Relaxed crystal structures

Tb4ZrAl15 (R-3m), relaxed in r2SCAN:
{"group": "R-3m", "cell": {"a": 6.026, "c": 35.771}, "sites": [["Tb", "6c", 0, 0, 0.131], ["Tb", "6c", 0, 0, 0.3998], ["Zr", "3a", 0, 0, 0], ["Al", "9e", 0.5, 0, 0], ["Al", "18h", 0.1514, 0.8486, 0.7313], ["Al", "18h", 0.1638, 0.8362, 0.1999]]}

TbGaAl (P-6m2), relaxed in r2SCAN:
{"group": "P-6m2", "cell": {"a": 4.392, "c": 3.69}, "sites": [["Tb", "1a", 0, 0, 0], ["Al", "1d", "1/3", "2/3", 0.5], ["Ga", "1f", "2/3", "1/3", 0.5]]}

TbNi2Al3 (P6/mmm), relaxed in r2SCAN:
{"group": "P6/mmm", "cell": {"a": 5.227, "c": 3.979}, "sites": [["Tb", "1a", 0, 0, 0], ["Ni", "2c", "1/3", "2/3", 0], ["Al", "3g", 0.5, 0, 0.5]]}

TbNi2Al3 (P6/mmm), relaxed in r2SCAN:
{"group": "P6/mmm", "cell": {"a": 8.978, "c": 4.046}, "sites": [["Tb", "1a", 0, 0, 0], ["Tb", "2d", "1/3", "2/3", 0.5], ["Ni", "6l", 0.1808, 0.3616, 0], ["Al", "3f", 0.5, 0, 0], ["Al", "6k", 0.2972, 0, 0.5]]}

Tb2ScNi6Al9 (P6/mmm), relaxed in r2SCAN:
{"group": "P6/mmm", "cell": {"a": 8.898, "c": 4.042}, "sites": [["Sc", "1a", 0, 0, 0], ["Tb", "2d", "1/3", "2/3", 0.5], ["Ni", "6l", 0.1765, 0.353, 0], ["Al", "3f", 0.5, 0, 0], ["Al", "6k", 0.2948, 0, 0.5]]}

Tb2MgNi6Al9 (P6/mmm), relaxed in r2SCAN:
{"group": "P6/mmm", "cell": {"a": 8.885, "c": 4.033}, "sites": [["Mg", "1a", 0, 0, 0], ["Tb", "2d", "1/3", "2/3", 0.5], ["Ni", "6l", 0.1754, 0.3508, 0], ["Al", "3f", 0.5, 0, 0], ["Al", "6k", 0.2964, 0, 0.5]]}

Tb2Ni6InAl9 (P6/mmm), relaxed in r2SCAN:
{"group": "P6/mmm", "cell": {"a": 8.873, "c": 4.055}, "sites": [["In", "1a", 0, 0, 0], ["Tb", "2d", "1/3", "2/3", 0.5], ["Ni", "6l", 0.1747, 0.3494, 0], ["Al", "3f", 0.5, 0, 0], ["Al", "6k", 0.2995, 0, 0.5]]}

Tb2Ni6Al9Sn (P6/mmm), relaxed in r2SCAN:
{"group": "P6/mmm", "cell": {"a": 8.855, "c": 4.068}, "sites": [["Sn", "1a", 0, 0, 0], ["Tb", "2d", "1/3", "2/3", 0.5], ["Ni", "6l", 0.1741, 0.3482, 0], ["Al", "3f", 0.5, 0, 0], ["Al", "6k", 0.3014, 0, 0.5]]}

Tb2MgCu6Al9 (P6/mmm), relaxed in PBEsol:
{"group": "P6/mmm", "cell": {"a": 8.978, "c": 4.106}, "sites": [["Mg", "1a", 0, 0, 0], ["Tb", "2d", "1/3", "2/3", 0.5], ["Cu", "6l", 0.1786, 0.3572, 0], ["Al", "3f", 0.5, 0, 0], ["Al", "6k", 0.2983, 0, 0.5]]}

Tb2Ni6GaAl9 (P6/mmm), relaxed in PBEsol:
{"group": "P6/mmm", "cell": {"a": 8.745, "c": 4.071}, "sites": [["Ga", "1a", 0, 0, 0], ["Tb", "2d", "1/3", "2/3", 0.5], ["Ni", "6l", 0.1707, 0.3414, 0], ["Al", "3f", 0.5, 0, 0], ["Al", "6k", 0.299, 0, 0.5]]}

Tb2MgNi6Al8Si (Cmmm), relaxed in PBEsol:
{"group": "Cmmm", "cell": {"a": 8.764, "b": 15.326, "c": 4.009}, "sites": [["Mg", "2a", 0, 0, 0], ["Tb", "4j", 0, 0.3336, 0.5], ["Ni", "4i", 0, 0.1745, 0], ["Ni", "8p", 0.2721, 0.0873, 0], ["Si", "2b", 0.5, 0, 0], ["Al", "4e", 0.25, 0.25, 0], ["Al", "4h", 0.3005, 0, 0.5], ["Al", "8q", 0.1492, 0.1477, 0.5]]}

LiTb2Ni6Al7Si2 (Cmmm), relaxed in r2SCAN:
{"group": "Cmmm", "cell": {"a": 8.811, "b": 15.185, "c": 3.984}, "sites": [["Li", "2a", 0, 0, 0], ["Tb", "4j", 0, 0.3332, 0.5], ["Ni", "4i", 0, 0.1825, 0], ["Ni", "8p", 0.2645, 0.0918, 0], ["Al", "2b", 0.5, 0, 0], ["Si", "4e", 0.25, 0.25, 0], ["Al", "4h", 0.2937, 0, 0.5], ["Al", "8q", 0.1477, 0.1494, 0.5]]}

Tb2MgNi6Al7Si2 (Cmmm), relaxed in PBEsol:
{"group": "Cmmm", "cell": {"a": 8.783, "b": 15.104, "c": 3.998}, "sites": [["Mg", "2a", 0, 0, 0], ["Tb", "4j", 0, 0.3331, 0.5], ["Ni", "4i", 0, 0.1828, 0], ["Ni", "8p", 0.2649, 0.0918, 0], ["Al", "2b", 0.5, 0, 0], ["Si", "4e", 0.25, 0.25, 0], ["Al", "4h", 0.2951, 0, 0.5], ["Al", "8q", 0.1488, 0.1502, 0.5]]}

TbNiAl2 (Cmcm), relaxed in PBEsol:
{"group": "Cmcm", "cell": {"a": 4.024, "b": 10.169, "c": 6.814}, "sites": [["Tb", "4c", 0, 0.4399, 0.25], ["Ni", "4c", 0, 0.7158, 0.25], ["Al", "8f", 0, 0.1584, 0.0544]]}

Tb2Ni6ZnAl8Si (Cmmm), relaxed in r2SCAN:
{"group": "Cmmm", "cell": {"a": 8.709, "b": 15.253, "c": 4.036}, "sites": [["Zn", "2a", 0, 0, 0], ["Tb", "4j", 0, 0.3334, 0.5], ["Ni", "4i", 0, 0.1692, 0], ["Ni", "8p", 0.2657, 0.0853, 0], ["Si", "2b", 0.5, 0, 0], ["Al", "4e", 0.25, 0.25, 0], ["Al", "4h", 0.3014, 0, 0.5], ["Al", "8q", 0.1497, 0.1482, 0.5]]}

Tb2Ni6CdAl8Si (Cmmm), relaxed in r2SCAN:
{"group": "Cmmm", "cell": {"a": 8.803, "b": 15.41, "c": 4.016}, "sites": [["Cd", "2a", 0, 0, 0], ["Tb", "4j", 0, 0.3334, 0.5], ["Ni", "4i", 0, 0.1742, 0], ["Ni", "8p", 0.2713, 0.0869, 0], ["Si", "2b", 0.5, 0, 0], ["Al", "4e", 0.25, 0.25, 0], ["Al", "4h", 0.3022, 0, 0.5], ["Al", "8q", 0.1501, 0.1485, 0.5]]}
